Relaxed structures from a DFT study of interstitial C at the metastable form of the coincidence interface of tetragonal MoSi2(110) with O-terminated α-quartz SiO2(0001)

They can include metastable forms and reference structures, such as a clean host or a free molecule. Learned potentials proposed many of the starting structures, and made any amorphous part.

A periodic cell (Mo47O84Si129), relaxed in r2SCAN with the first 48 atoms held:
260
Lattice="13.5521 0 0 6.7438 11.755 0 -0.3492 -0.0214 22.9423" pbc="T T T"
Si 16.511 5.204 0.283
Si 14.201 8.97 0.311
Si 11.928 5.315 0.405
Si 16.348 10.415 0.366
Si 7.39 2.471 0.475
Si 7.372 5.053 0.524
Si 7.349 10.39 0.49
Si 11.913 10.464 0.505
Si 9.685 6.475 0.552
Si 2.932 2.704 0.697
Mo 14.153 3.912 0.733
Mo 16.514 7.814 0.707
Mo 9.684 11.626 0.666
Mo 9.665 3.846 0.772
Si 14.214 6.468 0.814
Mo 7.365 7.794 0.77
Mo 11.899 7.837 0.845
Mo 18.674 11.575 0.752
Mo 14.141 11.664 0.805
Si 5.2 1.276 0.875
Si 9.543 1.252 0.949
Mo 5.162 3.832 0.851
Si 5.188 6.374 0.884
Si 9.77 9.127 0.893
Si 18.676 9.068 0.992
Si 13.552 1.611 1.136
Si 11.629 4.915 20.429
Si 16.412 6.561 20.674
Si 6.897 3.696 20.789
Si 12.889 10.057 20.752
Si 10.749 0.169 20.889
Si 2.037 1.526 20.91
O 11.441 3.391 20.943
Si 7.869 8.209 20.998
O 2.691 5.187 21.535
O 13.506 8.804 21.571
O 2.252 0.127 21.681
O 7.321 2.45 21.734
O 11.479 5.898 21.707
O 16.265 7.817 21.652
O 6.627 4.956 21.784
O 17.121 10.687 21.896
O 12.354 11.065 21.929
O 11.217 1.247 22.045
O 7.086 9.258 22.014
O 1.825 2.641 22.101
O 8.364 7.029 22.054
Si 11.406 2.902 22.54
Mo 1.791 1.88 2.916
Si 8.566 3.2 2.942
Si 10.797 4.497 2.888
Si 15.301 4.524 2.928
Si 15.343 7.141 2.949
Si 13.052 8.45 2.944
Si 8.542 11.032 2.92
Si 13.061 11.017 2.934
Si 17.539 11.029 2.919
Si 8.525 0.548 3.037
Si 4.021 0.559 2.974
Mo 6.28 1.887 3.042
Mo 10.825 1.868 3.019
Si 4.039 3.224 2.996
Si 13.039 3.302 2.958
Si 6.294 4.476 2.959
Mo 4.027 5.825 3.041
Mo 8.547 5.821 2.969
Mo 13.063 5.837 2.991
Si 6.302 7.11 3.006
Si 10.812 7.126 2.974
Si 8.505 8.405 2.963
Si 17.524 8.416 3.047
Mo 6.287 9.724 3.043
Mo 10.779 9.74 3.049
Mo 15.317 9.725 3.04
Si 13.062 0.469 3.098
Si 5.177 1.244 5.218
Si 0.658 1.256 5.246
Si 9.706 1.257 5.237
Si 2.881 2.544 5.225
Mo 14.191 3.844 5.224
Mo 9.682 3.853 5.242
Si 7.433 5.16 5.224
Si 11.931 5.166 5.24
Si 9.652 6.447 5.21
Si 5.138 6.455 5.237
Si 14.165 6.465 5.22
Si 9.666 9.077 5.225
Si 14.187 9.087 5.221
Mo 9.638 11.707 5.237
Si 7.425 2.549 5.259
Si 11.929 2.554 5.253
Mo 5.155 3.852 5.26
Si 2.888 5.164 5.257
Mo 7.407 7.76 5.261
Mo 11.925 7.767 5.25
Mo 16.435 7.766 5.276
Si 5.154 9.077 5.252
Si 7.403 10.364 5.266
Si 11.919 10.375 5.257
Si 16.419 10.376 5.251
Mo 14.168 11.696 5.263
Mo 18.691 11.689 5.27
Si 4.019 0.579 7.458
Si 8.556 0.6 7.498
Si 13.036 0.593 7.519
Mo 1.755 1.902 7.493
Mo 6.297 1.894 7.511
Mo 10.799 1.918 7.503
Si 4.035 3.215 7.493
Si 8.572 3.209 7.546
Si 6.279 4.501 7.515
Si 15.309 4.504 7.547
Mo 4.015 5.825 7.503
Mo 8.546 5.797 7.514
Mo 13.063 5.796 7.507
Si 6.285 7.108 7.526
Si 10.804 7.112 7.466
Si 15.304 7.152 7.496
Si 8.53 8.405 7.516
Si 13.076 8.446 7.548
Si 17.568 8.427 7.521
Mo 6.271 9.706 7.491
Mo 10.772 9.728 7.478
Mo 15.303 9.746 7.504
Si 8.508 11.027 7.51
Si 13.045 11.035 7.516
Si 17.569 11.055 7.522
Si 13.048 3.202 7.567
Si 10.809 4.482 7.576
Mo 5.129 3.855 9.646
Si 5.09 1.257 9.678
Si 14.128 1.265 9.718
Si 2.911 2.461 9.681
Si 9.715 6.45 9.723
Si 14.202 6.513 9.71
Mo 7.438 7.717 9.736
Mo 11.979 7.776 9.677
Mo 16.4 7.854 9.738
Si 11.835 10.375 9.735
Si 16.364 10.463 9.706
Mo 9.569 11.664 9.681
Mo 14.079 11.701 9.747
Mo 18.684 11.727 9.685
Si 9.767 1.281 9.772
Si 7.352 2.578 9.785
Mo 14.286 3.832 9.829
Mo 9.712 3.858 9.828
Si 7.454 5.119 9.761
Si 12.033 5.107 9.821
Si 2.947 5.235 9.778
Si 5.104 6.459 9.775
Si 9.703 9.034 9.77
Si 5.188 9.123 9.784
Si 7.337 10.324 9.756
Mo 14.105 9.155 10.566
Mo 11.935 2.489 10.817
Si 15.526 3.881 11.932
Si 8.85 11.343 11.928
Si 6.668 0.506 11.961
O 9.916 3.693 11.966
Si 7.53 6.764 11.962
Si 16.659 8.681 11.959
Si 12.468 7.845 12.084
O 3.425 3.172 12.375
O 5.308 1.218 12.547
O 12.419 1.965 12.633
O 0.731 0.009 12.707
O 15.505 9.631 12.7
O 8.58 5.846 12.809
O 6.156 6.712 12.887
O 13.505 6.867 12.884
O 17.96 8.802 12.933
O 9.506 10.224 12.886
O 15.211 4.818 13.217
O 11.284 8.177 13.156
O 7.584 0.24 13.283
Si 9.309 4.438 13.258
Si 4.411 2.313 13.366
Si 13.288 0.972 13.572
Si 5.411 7.836 13.785
Si 14.272 5.932 13.938
Si 10.361 9.286 13.866
Si 15.104 10.704 13.891
O 5.472 3.282 14.101
O 8.15 3.571 14.066
O 10.513 4.804 14.293
O 3.415 1.521 14.367
O 6.581 8.755 14.419
O 12.277 0.066 14.464
O 14.3 1.782 14.563
O 16.433 11.211 14.619
O 11.357 10.271 14.67
O 13.159 5.178 14.817
O 15.305 6.862 14.777
O 9.279 8.487 14.75
O 4.462 7.107 14.861
O 14.051 9.965 14.859
Si 6.822 3.463 15.004
Si 2.152 1.749 15.375
Si 11.656 5.019 15.41
Si 7.828 8.604 15.45
Si 17.758 11.632 15.454
Si 12.64 10.144 15.646
Si 16.635 6.972 15.7
O 6.614 4.826 15.848
O 6.903 2.199 16.029
O 2.325 3.188 16.062
O 10.719 1.259 16.241
O 11.317 6.375 16.235
O 7.613 7.256 16.274
O 11.729 3.724 16.374
O 7.834 9.907 16.377
O 2.199 0.556 16.462
O 12.446 8.817 16.52
O 18.048 10.432 16.507
O 12.665 11.505 16.492
O 3.246 5.628 16.56
O 16.46 8.291 16.617
Si 7.174 5.87 16.945
Si 6.476 1.111 17.157
Si 11.174 2.468 17.218
Si 2.569 4.31 17.19
Si 11.865 7.502 17.254
Si 8.406 11.059 17.335
Si 17.256 9.406 17.489
O 8.506 5.229 17.591
O 14.683 4.723 17.797
O 7.819 0.705 17.976
O 6 6.217 18.003
O 5.282 1.675 18.099
O 9.883 2.984 18.05
O 13.125 6.911 18.065
O 12.349 1.917 18.196
O 10.617 7.992 18.171
O 9.613 10.472 18.247
O 7.15 11.531 18.219
O 3.598 3.737 18.279
O 16.15 10.266 18.318
O 4.807 8.636 18.399
Si 9.25 4.329 18.698
Si 14.06 5.828 18.806
Si 15.229 11.414 19.014
Si 13.136 0.835 19.106
Si 4.434 2.635 19.102
Si 5.451 7.298 19.083
Si 10.242 9.253 19.12
O 10.468 5.201 19.33
O 15.282 6.6 19.508
O 8.13 3.95 19.788
O 13.114 5.032 19.831
O 11.614 9.706 19.827
O 14.029 10.735 19.841
O 9.461 0.522 19.994
O 0.663 1.583 20.049
O 3.352 1.819 19.994
O 5.514 3.395 20.021
O 4.326 6.578 19.968
O 6.756 7.712 19.959
O 18.79 11.718 19.951
O 9.139 8.804 20.222

A periodic cell (Mo47O84Si129), relaxed in r2SCAN with the first 48 atoms held:
260
Lattice="13.5521 0 0 6.7438 11.755 0 -0.3492 -0.0214 22.9423" pbc="T T T"
Si 16.511 5.204 0.283
Si 14.201 8.97 0.311
Si 11.928 5.315 0.405
Si 16.348 10.415 0.366
Si 7.39 2.471 0.475
Si 7.372 5.053 0.524
Si 7.349 10.39 0.49
Si 11.913 10.464 0.505
Si 9.685 6.475 0.552
Si 2.932 2.704 0.697
Mo 14.153 3.912 0.733
Mo 16.514 7.814 0.707
Mo 9.684 11.626 0.666
Mo 9.665 3.846 0.772
Si 14.214 6.468 0.814
Mo 7.365 7.794 0.77
Mo 11.899 7.837 0.845
Mo 18.674 11.575 0.752
Mo 14.141 11.664 0.805
Si 5.2 1.276 0.875
Si 9.543 1.252 0.949
Mo 5.162 3.832 0.851
Si 5.188 6.374 0.884
Si 9.77 9.127 0.893
Si 18.676 9.068 0.992
Si 13.552 1.611 1.136
Si 11.629 4.915 20.429
Si 16.412 6.561 20.674
Si 6.897 3.696 20.789
Si 12.889 10.057 20.752
Si 10.749 0.169 20.889
Si 2.037 1.526 20.91
O 11.441 3.391 20.943
Si 7.869 8.209 20.998
O 2.691 5.187 21.535
O 13.506 8.804 21.571
O 2.252 0.127 21.681
O 7.321 2.45 21.734
O 11.479 5.898 21.707
O 16.265 7.817 21.652
O 6.627 4.956 21.784
O 17.121 10.687 21.896
O 12.354 11.065 21.929
O 11.217 1.247 22.045
O 7.086 9.258 22.014
O 1.825 2.641 22.101
O 8.364 7.029 22.054
Si 11.406 2.902 22.54
Mo 1.794 1.879 2.917
Si 8.569 3.2 2.941
Si 10.8 4.497 2.887
Si 15.303 4.524 2.926
Si 15.346 7.141 2.947
Si 13.054 8.449 2.944
Si 8.545 11.031 2.919
Si 13.063 11.015 2.931
Si 17.541 11.029 2.917
Si 8.526 0.548 3.038
Si 4.022 0.557 2.974
Mo 6.283 1.885 3.044
Mo 10.828 1.867 3.02
Si 4.042 3.223 2.995
Si 13.043 3.302 2.957
Si 6.296 4.475 2.958
Mo 4.029 5.826 3.044
Mo 8.55 5.821 2.971
Mo 13.067 5.836 2.993
Si 6.305 7.11 3.005
Si 10.815 7.126 2.972
Si 8.508 8.405 2.963
Si 17.526 8.415 3.047
Mo 6.289 9.723 3.045
Mo 15.319 9.724 3.045
Si 13.064 0.467 3.098
Mo 10.781 9.74 3.05
Si 5.182 1.242 5.219
Si 0.663 1.255 5.244
Si 9.711 1.256 5.235
Si 2.885 2.541 5.222
Si 11.934 2.554 5.248
Mo 14.196 3.843 5.228
Mo 9.687 3.853 5.244
Si 7.438 5.16 5.222
Si 11.936 5.164 5.239
Si 9.656 6.446 5.21
Si 5.142 6.455 5.236
Si 14.169 6.463 5.215
Si 9.672 9.077 5.227
Si 14.194 9.088 5.226
Si 16.422 10.376 5.241
Mo 9.643 11.704 5.242
Si 7.429 2.548 5.257
Mo 5.16 3.851 5.26
Si 2.893 5.162 5.254
Mo 7.412 7.761 5.263
Mo 11.929 7.766 5.253
Mo 16.437 7.772 5.284
Si 5.158 9.076 5.252
Si 7.407 10.363 5.265
Si 11.922 10.374 5.257
Mo 14.177 11.688 5.274
Mo 18.694 11.686 5.273
Si 4.023 0.578 7.46
Si 8.563 0.611 7.492
Si 13.043 0.592 7.517
Mo 1.762 1.899 7.494
Mo 6.304 1.894 7.51
Mo 10.803 1.913 7.498
Si 4.042 3.213 7.49
Si 8.58 3.21 7.545
Si 6.286 4.5 7.51
Si 15.319 4.496 7.543
Mo 4.021 5.821 7.5
Mo 8.554 5.798 7.518
Mo 13.065 5.799 7.514
Si 6.29 7.108 7.524
Si 10.811 7.112 7.469
Si 15.31 7.134 7.49
Si 8.533 8.406 7.513
Si 13.081 8.438 7.521
Si 17.576 8.424 7.519
Mo 6.273 9.705 7.493
Mo 10.783 9.721 7.49
Si 8.513 11.027 7.513
Si 13.039 11.039 7.523
Si 17.574 11.054 7.523
Si 13.055 3.196 7.561
Si 10.813 4.481 7.571
Mo 15.282 9.733 7.566
Mo 5.141 3.851 9.639
Si 0.594 1.257 9.716
Si 5.097 1.263 9.675
Si 2.921 2.462 9.683
Si 9.703 6.454 9.718
Si 14.218 6.486 9.707
Mo 7.443 7.717 9.734
Mo 12.002 7.794 9.714
Mo 16.414 7.848 9.733
Si 16.399 10.486 9.713
Mo 9.577 11.661 9.687
Mo 14.098 11.714 9.741
Mo 18.694 11.736 9.683
Si 9.784 1.298 9.773
Si 7.363 2.587 9.783
Mo 14.292 3.83 9.824
Mo 9.723 3.869 9.826
Si 7.456 5.117 9.763
Si 12.039 5.079 9.803
Si 2.969 5.226 9.782
Si 5.124 6.446 9.768
Si 9.702 9.042 9.765
Si 5.197 9.126 9.792
Si 7.339 10.324 9.763
Si 11.84 10.391 9.759
Mo 14.183 9.149 10.413
Mo 11.968 2.463 10.814
Si 6.683 0.557 11.949
Si 15.519 3.886 11.927
Si 8.866 11.319 11.931
O 9.894 3.715 11.97
Si 7.509 6.776 11.96
Si 16.64 8.679 11.957
Si 12.29 7.586 12.053
O 3.406 3.174 12.392
O 5.32 1.252 12.546
O 12.448 1.953 12.632
O 15.463 9.617 12.686
O 7.503 11.74 12.733
O 8.55 5.86 12.822
O 6.127 6.728 12.872
O 13.511 6.903 12.879
O 17.93 8.82 12.945
O 9.509 10.155 12.853
O 15.199 4.834 13.206
O 11.238 8.074 13.184
O 7.574 0.234 13.277
Si 9.281 4.447 13.26
Si 4.403 2.322 13.374
Si 13.304 0.954 13.577
Si 5.386 7.844 13.782
Si 14.262 5.936 13.936
Si 10.342 9.233 13.863
Si 15.098 10.701 13.881
O 5.448 3.298 14.122
O 8.127 3.571 14.063
O 10.482 4.818 14.301
O 3.42 1.506 14.37
O 6.559 8.75 14.429
O 12.278 0.056 14.46
O 14.304 1.769 14.576
O 11.367 10.217 14.628
O 16.435 11.204 14.598
O 13.126 5.183 14.782
O 15.28 6.862 14.79
O 9.255 8.473 14.77
O 4.438 7.102 14.85
O 14.053 9.963 14.86
Si 6.807 3.472 15.011
Si 2.16 1.746 15.38
Si 11.636 5.02 15.407
Si 17.754 11.626 15.444
Si 7.803 8.61 15.463
Si 12.634 10.136 15.633
Si 16.62 6.972 15.703
O 6.615 4.841 15.848
O 6.892 2.208 16.037
O 2.332 3.194 16.048
O 10.716 1.255 16.23
O 11.316 6.377 16.236
O 7.588 7.28 16.315
O 11.724 3.72 16.363
O 7.822 9.934 16.359
O 2.212 0.567 16.482
O 12.442 8.823 16.528
O 18.039 10.428 16.5
O 12.638 11.514 16.454
O 3.239 5.632 16.565
O 16.45 8.292 16.617
Si 7.17 5.873 16.958
Si 6.467 1.101 17.148
Si 11.171 2.463 17.21
Si 2.573 4.305 17.188
Si 11.869 7.5 17.257
Si 8.406 11.063 17.337
Si 17.254 9.401 17.488
O 8.509 5.231 17.589
O 14.686 4.709 17.8
O 7.813 0.677 17.954
O 9.88 2.982 18.043
O 5.996 6.195 18.021
O 5.283 1.656 18.107
O 13.136 6.905 18.053
O 12.348 1.914 18.187
O 10.624 7.981 18.182
O 9.61 10.456 18.238
O 7.153 11.531 18.227
O 3.607 3.728 18.268
O 16.155 10.257 18.326
O 4.81 8.625 18.387
Si 9.25 4.326 18.696
Si 14.064 5.822 18.804
Si 15.229 11.408 19.011
Si 13.135 0.838 19.107
Si 4.437 2.628 19.102
Si 5.452 7.294 19.086
Si 10.244 9.248 19.122
O 10.469 5.196 19.328
O 15.287 6.595 19.503
O 8.129 3.948 19.784
O 13.113 5.034 19.829
O 11.614 9.71 19.825
O 14.03 10.734 19.841
O 9.462 0.521 19.988
O 0.662 1.588 20.048
O 3.35 1.818 19.992
O 5.516 3.392 20.018
O 4.328 6.58 19.975
O 6.758 7.716 19.955
O 18.789 11.72 19.95
O 9.141 8.803 20.225

A slab (CMo47O84Si129, net moment 3.6 μB), relaxed in r2SCAN with the first 48 atoms held:
261
Lattice="13.5521 0 0 6.7438 11.755 0 0 0 35.91" pbc="T T F"
Si 11.629 4.915 14.984
Si 16.412 6.561 15.229
Si 6.897 3.696 15.343
Si 12.889 10.057 15.307
Si 10.749 0.169 15.443
Si 2.037 1.526 15.464
O 11.441 3.391 15.498
Si 7.869 8.209 15.552
O 16.243 5.187 16.089
O 13.506 8.804 16.125
O 2.252 0.127 16.235
O 16.265 7.817 16.206
O 7.321 2.45 16.288
O 6.627 4.956 16.338
O 11.479 5.898 16.261
O 17.121 10.687 16.451
O 12.354 11.065 16.483
O 11.217 1.247 16.599
O 8.364 7.029 16.608
O 7.086 9.258 16.568
O 1.825 2.641 16.655
Si 11.406 2.902 17.094
Si 16.162 5.183 17.779
Si 13.852 8.949 17.808
Si 11.579 5.293 17.901
Si 15.999 10.393 17.863
Si 7.041 2.45 17.971
Si 7.023 5.032 18.02
Si 9.335 6.453 18.048
Si 6.999 10.368 17.986
Si 11.564 10.442 18.001
Si 2.583 2.683 18.193
Mo 13.804 3.891 18.23
Mo 16.165 7.792 18.203
Mo 9.335 11.605 18.162
Mo 18.325 11.553 18.248
Mo 4.813 3.811 18.348
Mo 9.316 3.824 18.268
Si 13.864 6.447 18.31
Mo 7.016 7.773 18.266
Mo 11.55 7.816 18.341
Mo 13.792 11.643 18.301
Si 9.194 1.23 18.445
Si 4.851 1.255 18.372
Si 4.839 6.353 18.38
Si 9.421 9.106 18.389
Si 18.327 9.046 18.489
Si 13.203 1.589 18.633
O 3.88 2.5 6.499
O 10.236 9.24 6.722
O 4.843 1.265 6.787
O 8.741 5.082 6.781
O 5.33 7.558 6.794
O 12.908 1.068 6.859
O 15.032 11.206 6.994
O 15.057 5.228 7.105
O 7.734 10.998 7.831
Si 4.481 2.303 7.989
O 8.234 6.041 7.978
O 17.542 9.393 7.97
Si 13.519 0.512 8.239
Si 9.959 9.834 8.201
O 15.641 4.261 8.254
Si 9.052 4.679 8.316
Si 5.043 8.124 8.279
O 9.097 11.274 8.268
O 16.185 9.051 8.383
Si 15.353 10.524 8.404
O 5.633 3.257 8.568
Si 14.588 5.442 8.642
O 10.537 4.719 8.892
O 6.376 8.697 8.984
O 9.104 8.717 9.006
O 11.323 10.267 8.962
O 12.275 0.007 9.146
O 14.4 1.549 9.117
O 8.247 3.499 9.055
O 13.101 5.119 9.103
O 3.599 1.776 9.211
O 14.001 10.1 9.202
O 4.311 7.109 9.306
O 16.294 11.526 9.267
O 15.155 6.668 9.515
Si 6.76 3.431 9.705
Si 7.73 8.614 9.849
Si 11.731 4.974 9.94
Si 2.188 1.686 9.992
Si 12.583 10.153 9.962
Si 17.695 11.651 10.051
Si 16.591 6.887 10.259
O 6.504 4.807 10.512
O 7.722 7.202 10.637
O 6.719 2.169 10.704
O 2.063 3.096 10.776
O 11.418 6.329 10.764
O 12.418 8.805 10.839
O 10.795 1.251 10.923
O 11.862 3.715 10.945
O 7.77 9.831 10.926
O 3.319 5.495 11.046
O 17.889 10.366 11.033
O 12.562 11.431 10.964
O 2.283 0.475 11.071
O 16.439 8.121 11.304
Si 7.166 5.937 11.451
Si 6.375 0.979 11.726
Si 11.92 7.546 11.701
Si 11.227 2.507 11.812
Si 2.562 4.262 11.754
Si 8.366 10.993 11.862
Si 17.18 9.345 12.06
O 8.471 5.299 12.174
O 14.734 4.819 12.389
O 7.762 0.606 12.496
O 6.014 6.392 12.491
O 9.906 3.072 12.574
O 13.174 7.024 12.582
O 10.682 8.017 12.655
O 7.103 11.535 12.724
O 5.236 1.492 12.768
O 3.618 3.66 12.813
O 9.528 10.409 12.841
O 12.352 1.989 12.865
O 16.079 10.186 12.912
O 18.323 8.713 13.035
Si 9.235 4.38 13.247
Si 14.055 5.915 13.349
Si 5.429 7.359 13.639
Si 15.215 11.386 13.56
Si 13.136 0.826 13.658
Si 4.444 2.58 13.665
Si 10.251 9.217 13.651
O 10.439 5.234 13.931
O 15.243 6.668 14.125
O 13.086 5.095 14.348
O 8.138 3.957 14.356
O 11.607 9.699 14.394
O 9.472 0.506 14.526
O 4.319 6.571 14.507
O 14.038 10.762 14.459
O 18.806 11.709 14.536
O 14.227 1.551 14.612
O 3.371 1.828 14.617
O 5.53 3.379 14.559
O 6.722 7.721 14.559
O 9.173 8.722 14.78
Mo 1.443 1.857 20.427
Si 8.217 3.175 20.429
Si 10.453 4.475 20.373
Si 14.955 4.502 20.425
Si 14.996 7.118 20.446
Si 12.707 8.431 20.439
Si 8.195 11.013 20.418
Si 12.713 10.994 20.432
Si 17.192 11.009 20.417
Si 3.674 0.538 20.475
Si 8.175 0.524 20.535
Mo 10.478 1.847 20.518
Mo 5.931 1.86 20.546
Si 3.691 3.2 20.492
Si 12.693 3.279 20.452
Si 5.943 4.451 20.456
Mo 3.678 5.803 20.54
Mo 8.197 5.8 20.467
Mo 12.718 5.816 20.493
Si 5.952 7.088 20.497
Si 10.467 7.107 20.462
Si 8.158 8.386 20.457
Si 17.174 8.394 20.547
Mo 5.942 9.703 20.542
Mo 14.969 9.703 20.543
Si 12.715 0.452 20.6
Mo 10.431 9.723 20.552
Si 4.83 1.216 22.73
Si 9.361 1.221 22.712
Si 13.867 1.237 22.747
Si 2.543 2.525 22.727
Si 7.07 2.516 22.747
Mo 9.338 3.823 22.734
Mo 13.849 3.825 22.731
Si 7.08 5.135 22.709
Si 11.591 5.148 22.724
Si 4.788 6.431 22.733
Si 9.313 6.43 22.679
Si 13.822 6.451 22.718
Mo 11.579 7.753 22.744
Si 9.323 9.058 22.722
Si 13.841 9.066 22.73
Si 18.36 9.058 22.742
Si 16.075 10.351 22.743
Si 11.588 2.526 22.765
Mo 4.809 3.826 22.759
Si 16.102 5.143 22.761
Mo 7.058 7.741 22.757
Mo 16.095 7.741 22.78
Si 7.06 10.349 22.76
Si 11.58 10.359 22.764
Mo 9.293 11.686 22.756
Mo 13.826 11.671 22.782
Mo 18.344 11.667 22.77
Si 10.444 7.105 24.944
Si 3.678 0.538 24.987
Si 12.708 0.547 25.026
Si 8.212 0.572 25.03
Mo 1.435 1.886 25.002
Mo 5.943 1.863 25.021
Mo 10.489 1.872 25.044
Si 8.232 3.159 24.965
Si 5.9 4.458 24.979
Si 10.461 4.491 25
Si 14.961 4.499 25.013
Mo 3.683 5.787 25.03
Mo 8.194 5.79 24.966
Mo 12.699 5.809 24.989
Si 5.93 7.091 25.003
Si 14.964 7.139 25.023
Si 8.184 8.389 24.985
Si 17.222 8.413 24.994
Mo 5.931 9.701 24.989
Mo 10.425 9.7 24.981
Mo 14.959 9.722 25.012
Si 8.175 11.007 25.027
Si 17.214 11.011 25.041
Si 3.699 3.182 25.062
Si 12.693 3.199 25.084
Si 12.721 8.424 25.067
Si 12.705 10.996 25.064
Si 7.169 4.86 27.036
Si 13.8 1.393 27.144
Mo 9.39 3.826 27.147
Si 2.616 2.35 27.242
Mo 13.876 3.911 27.217
Si 9.309 6.422 27.243
Mo 7.039 7.629 27.159
Mo 11.54 7.763 27.206
Mo 16.098 7.804 27.188
Si 9.306 9.003 27.249
Si 18.348 9.058 27.232
Mo 9.226 11.605 27.205
Mo 13.799 11.695 27.248
Mo 18.374 11.661 27.233
Si 4.749 1.131 27.253
Si 7.151 2.477 27.261
Mo 4.853 3.776 27.279
Si 11.619 5.156 27.327
Si 16.124 5.308 27.305
Si 13.877 6.473 27.274
Si 4.691 6.577 27.343
Si 7.049 10.115 27.255
Si 11.461 10.338 27.305
Si 16.038 10.401 27.272
Si 9.387 1.216 27.393
Mo 11.567 2.545 27.564
Mo 13.769 9.111 27.658
C 6.141 5.852 28.213
Si 7.105 11.725 28.933
Si 2.441 3.776 29.003
Si 5.923 1.821 29.137
Si 7.773 5.853 29.216
Si 12.722 7.204 29.326
Si 14.942 7.792 29.435
